Relaxed structures: LiCaCoH6

Films of LiCaCoH6 with (110) faces were cut to different thicknesses. Each has the bulk's composition, and bare surfaces. The in-plane lattice was held at the bulk's, and all atoms relaxed.

LiCaCoH6 (F-43m), relaxed in PBEsol (GPAW):
{"group": "F-43m", "cell": {"a": 6.698}, "sites": [["Ca", "4b", 0, 0, 0.5], ["Co", "4c", 0.25, 0.25, 0.25], ["H", "24g", 0.021, 0.25, 0.25], ["Li", "4a", 0, 0, 0]]}

LiCaCoH6 (F-43m), relaxed in vdW-DF-C09 (SIESTA):
{"group": "F-43m", "cell": {"a": 6.686}, "sites": [["Ca", "4b", 0, 0, 0.5], ["Co", "4c", 0.25, 0.25, 0.25], ["H", "24g", 0.0204, 0.25, 0.25], ["Li", "4a", 0, 0, 0]]}

The (110) surface of LiCaCoH6 (F-43m), 4.7 Å film, relaxed in HSE06 (VASP):
18
Lattice="6.7503 0 0 0 4.7732 0 0 0 17.5243" pbc="T T F"
H 4.924 1.058 6.676
H 4.924 3.715 6.676
H 6.6 0 7.574
Ca 6.622 2.387 7.563
H 3.55 0 7.727
Co 5.054 0 7.763
Li 3.667 2.387 7.96
H 1.736 1.297 8.658
H 1.736 3.476 8.658
H 5.111 1.089 8.866
H 5.111 3.684 8.866
Li 0.292 0 9.565
H 0.175 2.387 9.798
Co 1.679 2.387 9.761
Ca 3.247 0 9.961
H 3.225 2.387 9.951
H 1.549 1.329 10.848
H 1.549 3.444 10.848

The (110) surface of LiCaCoH6 (F-43m), 4.7 Å film, relaxed in PBEsol (GPAW):
18
Lattice="6.6979 0 0 0 4.7361 0 0 0 17.5243" pbc="T T F"
H 4.865 1.036 6.668
H 4.865 3.7 6.668
H 6.559 0 7.535
Ca 6.59 2.368 7.557
H 3.51 0 7.716
Co 5.021 0 7.774
Li 3.626 2.368 7.957
H 1.739 1.271 8.654
H 1.739 3.465 8.654
H 5.088 1.097 8.871
H 5.088 3.639 8.871
Li 0.277 0 9.567
H 0.161 2.368 9.809
Co 1.672 2.368 9.75
Ca 3.241 0 9.967
H 3.21 2.368 9.99
H 1.516 1.332 10.857
H 1.516 3.404 10.857

The (110) surface of LiCaCoH6 (F-43m), 4.7 Å film, relaxed in r2SCAN (VASP):
18
Lattice="6.7462 0 0 0 4.7703 0 0 0 17.5243" pbc="T T F"
H 4.911 1.051 6.671
H 4.911 3.719 6.671
H 6.591 0 7.558
Ca 6.629 2.385 7.553
H 3.548 0 7.725
Co 5.052 0 7.762
Li 3.666 2.385 7.96
H 1.741 1.297 8.666
H 1.741 3.473 8.666
H 5.114 1.088 8.858
H 5.114 3.682 8.858
Li 0.293 0 9.565
H 0.175 2.385 9.799
Co 1.679 2.385 9.762
Ca 3.256 0 9.971
H 3.218 2.385 9.966
H 1.538 1.334 10.853
H 1.538 3.436 10.853

The (110) surface of LiCaCoH6 (F-43m), 4.7 Å film, relaxed in vdW-DF-C09 (SIESTA):
18
Lattice="6.6856 0 0 0 4.7274 0 0 0 17.5243" pbc="T T F"
H 4.858 1.035 6.653
H 4.858 3.692 6.653
H 6.551 0 7.525
Ca 6.585 2.364 7.556
H 3.5 0 7.717
Co 5.012 0 7.763
Li 3.601 2.364 7.948
H 1.739 1.27 8.661
H 1.739 3.457 8.661
H 5.081 1.093 8.864
H 5.081 3.634 8.864
Li 0.258 0 9.576
H 0.157 2.364 9.807
Co 1.669 2.364 9.761
Ca 3.242 0 9.968
H 3.209 2.364 9.999
H 1.516 1.328 10.871
H 1.516 3.399 10.871

The (110) surface of LiCaCoH6 (F-43m), 7.1 Å film, relaxed in HSE06 (VASP):
27
Lattice="6.7503 0 0 0 4.7732 0 0 0 19.8868" pbc="T T F"
H 5.004 1.063 6.554
H 5.004 3.711 6.554
H 3.537 0 7.59
Co 5.059 0 7.643
H 6.61 0 7.561
Ca 6.654 2.387 7.606
Li 3.723 2.387 7.814
H 5.066 1.107 8.727
H 5.066 3.666 8.727
H 1.663 1.318 8.848
H 1.663 3.455 8.848
Ca 3.328 0 9.943
Li 6.628 0 9.943
H 0.145 2.387 9.943
Co 1.668 2.387 9.943
H 3.201 2.387 9.943
H 1.663 1.318 11.039
H 1.663 3.455 11.039
H 5.066 1.107 11.159
H 5.066 3.666 11.159
Li 3.723 2.387 12.072
Co 5.059 0 12.243
H 3.537 0 12.297
H 6.61 0 12.326
Ca 6.654 2.387 12.281
H 5.004 1.063 13.333
H 5.004 3.711 13.333

The (110) surface of LiCaCoH6 (F-43m), 7.1 Å film, relaxed in PBEsol (GPAW):
27
Lattice="6.6979 0 0 0 4.7361 0 0 0 19.8868" pbc="T T F"
H 4.947 1.038 6.543
H 4.947 3.699 6.543
H 6.574 0 7.533
H 3.5 0 7.584
Ca 6.61 2.368 7.604
Co 5.026 0 7.657
Li 3.659 2.368 7.833
H 5.039 1.109 8.742
H 5.039 3.627 8.742
H 1.647 1.29 8.851
H 1.647 3.447 8.851
Ca 3.324 0 9.943
Li 6.616 0 9.943
H 0.128 2.368 9.943
Co 1.656 2.368 9.943
H 3.194 2.368 9.943
H 1.647 1.29 11.036
H 1.647 3.447 11.036
H 5.039 1.109 11.145
H 5.039 3.627 11.145
Li 3.659 2.368 12.054
Co 5.026 0 12.229
H 3.5 0 12.303
Ca 6.61 2.368 12.283
H 6.574 0 12.354
H 4.947 1.038 13.343
H 4.947 3.699 13.343

The (110) surface of LiCaCoH6 (F-43m), 7.1 Å film, relaxed in r2SCAN (VASP):
27
Lattice="6.7462 0 0 0 4.7703 0 0 0 19.8868" pbc="T T F"
H 4.992 1.052 6.544
H 4.992 3.718 6.544
H 6.604 0 7.543
H 3.537 0 7.583
Co 5.058 0 7.64
Ca 6.654 2.385 7.595
Li 3.709 2.385 7.828
H 5.068 1.103 8.72
H 5.068 3.667 8.72
H 1.663 1.315 8.853
H 1.663 3.455 8.853
Ca 3.334 0 9.943
Li 6.628 0 9.943
H 0.15 2.385 9.943
Co 1.67 2.385 9.943
H 3.2 2.385 9.943
H 1.663 1.315 11.034
H 1.663 3.455 11.034
H 5.068 1.103 11.167
H 5.068 3.667 11.167
Li 3.709 2.385 12.059
Co 5.058 0 12.247
H 3.537 0 12.303
H 6.604 0 12.344
Ca 6.654 2.385 12.292
H 4.992 1.052 13.343
H 4.992 3.718 13.343

The (110) surface of LiCaCoH6 (F-43m), 7.1 Å film, relaxed in vdW-DF-C09 (SIESTA):
27
Lattice="6.6856 0 0 0 4.7274 0 0 0 19.8868" pbc="T T F"
H 4.942 1.034 6.538
H 4.942 3.693 6.538
H 6.566 0 7.54
H 3.487 0 7.588
Ca 6.599 2.364 7.608
Co 5.017 0 7.657
Li 3.642 2.364 7.843
H 5.032 1.106 8.745
H 5.032 3.621 8.745
H 1.647 1.285 8.85
H 1.647 3.442 8.85
Ca 3.32 0 9.943
Li 6.587 0 9.943
H 0.125 2.364 9.943
Co 1.654 2.364 9.943
H 3.192 2.364 9.943
H 1.647 1.285 11.037
H 1.647 3.442 11.037
H 5.032 1.106 11.142
H 5.032 3.621 11.142
Li 3.642 2.364 12.044
Co 5.017 0 12.23
H 3.487 0 12.298
H 6.566 0 12.347
Ca 6.599 2.364 12.279
H 4.942 1.034 13.349
H 4.942 3.693 13.349

The (110) surface of LiCaCoH6 (F-43m), 9.4 Å film, relaxed in HSE06 (VASP):
36
Lattice="6.7503 0 0 0 4.7732 0 0 0 22.2493" pbc="T T F"
H 4.931 1.06 6.564
H 4.931 3.714 6.564
H 6.609 0 7.484
Ca 6.624 2.387 7.492
H 3.549 0 7.663
Co 5.059 0 7.651
Li 3.679 2.387 7.874
H 5.114 1.1 8.74
H 1.705 1.314 8.686
H 1.705 3.46 8.686
H 5.114 3.673 8.74
Li 0.131 0 9.643
H 0.139 2.387 9.787
Co 1.66 2.387 9.779
H 3.191 2.387 9.865
Ca 3.391 0 10.004
H 1.611 1.298 10.851
H 1.611 3.475 10.851
H 4.986 1.089 11.398
H 4.986 3.684 11.398
Ca 0.016 2.387 12.245
H 6.566 0 12.384
H 3.514 0 12.462
Co 5.035 0 12.47
Li 3.506 2.387 12.607
H 1.739 1.286 13.509
H 1.739 3.487 13.509
H 5.08 1.073 13.563
H 5.08 3.7 13.563
Li 0.304 0 14.375
H 0.174 2.387 14.586
Co 1.683 2.387 14.598
Ca 3.249 0 14.757
H 3.234 2.387 14.766
H 1.556 1.327 15.686
H 1.556 3.446 15.686

The (110) surface of LiCaCoH6 (F-43m), 9.4 Å film, relaxed in PBEsol (GPAW):
36
Lattice="6.6979 0 0 0 4.7361 0 0 0 22.2493" pbc="T T F"
H 4.904 1.035 6.581
H 4.904 3.701 6.581
H 6.574 0 7.52
Ca 6.598 2.368 7.55
H 3.508 0 7.651
Co 5.028 0 7.692
Li 3.636 2.368 7.894
H 1.711 1.293 8.74
H 1.711 3.443 8.74
H 5.068 1.108 8.779
H 5.068 3.628 8.779
Li 0.033 0 9.801
H 0.13 2.368 9.838
Co 1.659 2.368 9.836
Ca 3.348 0 9.993
H 3.192 2.368 9.951
H 1.604 1.278 10.912
H 1.604 3.459 10.912
H 4.953 1.09 11.338
H 4.953 3.646 11.338
H 6.541 0 12.298
Ca 6.697 2.368 12.256
H 3.479 0 12.411
Co 5.008 0 12.413
Li 3.382 2.368 12.449
H 5.06 1.075 13.51
H 1.719 1.26 13.471
H 1.719 3.476 13.471
H 5.06 3.661 13.51
Li 0.288 0 14.355
H 0.159 2.368 14.598
Co 1.679 2.368 14.557
Ca 3.249 0 14.699
H 3.225 2.368 14.729
H 1.555 1.333 15.669
H 1.555 3.403 15.669

The (110) surface of LiCaCoH6 (F-43m), 9.4 Å film, relaxed in r2SCAN (VASP):
36
Lattice="6.7462 0 0 0 4.7703 0 0 0 22.2493" pbc="T T F"
H 4.922 1.052 6.561
H 4.922 3.718 6.561
H 6.602 0 7.476
Ca 6.63 2.385 7.485
H 3.547 0 7.658
Co 5.057 0 7.653
Li 3.673 2.385 7.888
H 5.113 1.098 8.737
H 1.712 1.314 8.695
H 1.712 3.456 8.695
H 5.113 3.672 8.737
Li 0.12 0 9.658
H 0.142 2.385 9.789
Co 1.661 2.385 9.786
H 3.188 2.385 9.886
Ca 3.389 0 10.005
H 1.606 1.296 10.854
H 1.606 3.474 10.854
H 4.98 1.089 11.395
H 4.98 3.682 11.395
Ca 0.016 2.385 12.244
H 6.561 0 12.363
H 3.515 0 12.461
Co 5.034 0 12.464
Li 3.493 2.385 12.591
H 1.74 1.287 13.512
H 1.74 3.483 13.512
H 5.085 1.071 13.554
H 5.085 3.699 13.554
Li 0.3 0 14.361
H 0.173 2.385 14.591
Co 1.684 2.385 14.597
Ca 3.257 0 14.764
H 3.229 2.385 14.773
H 1.548 1.333 15.688
H 1.548 3.437 15.688

The (110) surface of LiCaCoH6 (F-43m), 9.4 Å film, relaxed in vdW-DF-C09 (SIESTA):
36
Lattice="6.6856 0 0 0 4.7274 0 0 0 22.2493" pbc="T T F"
H 4.909 1.033 6.579
H 4.909 3.694 6.579
H 6.57 0 7.539
Ca 6.593 2.364 7.568
H 3.499 0 7.654
Co 5.021 0 7.696
Li 3.619 2.364 7.897
H 5.058 1.105 8.786
H 1.707 1.29 8.757
H 1.707 3.437 8.757
H 5.058 3.622 8.786
Li 0.002 0 9.838
H 0.127 2.364 9.855
Co 1.657 2.364 9.856
Ca 3.337 0 9.992
H 3.19 2.364 9.968
H 1.604 1.272 10.931
H 1.604 3.456 10.931
H 4.947 1.092 11.318
H 4.947 3.636 11.318
H 6.533 0 12.281
Ca 6.68 2.364 12.257
H 3.47 0 12.395
Co 5 0 12.394
Li 3.345 2.364 12.411
H 5.05 1.074 13.492
H 1.715 1.258 13.463
H 1.715 3.469 13.463
H 5.05 3.654 13.492
Li 0.276 0 14.352
H 0.156 2.364 14.595
Co 1.679 2.364 14.553
Ca 3.25 0 14.681
H 3.227 2.364 14.71
H 1.566 1.331 15.67
H 1.566 3.397 15.67
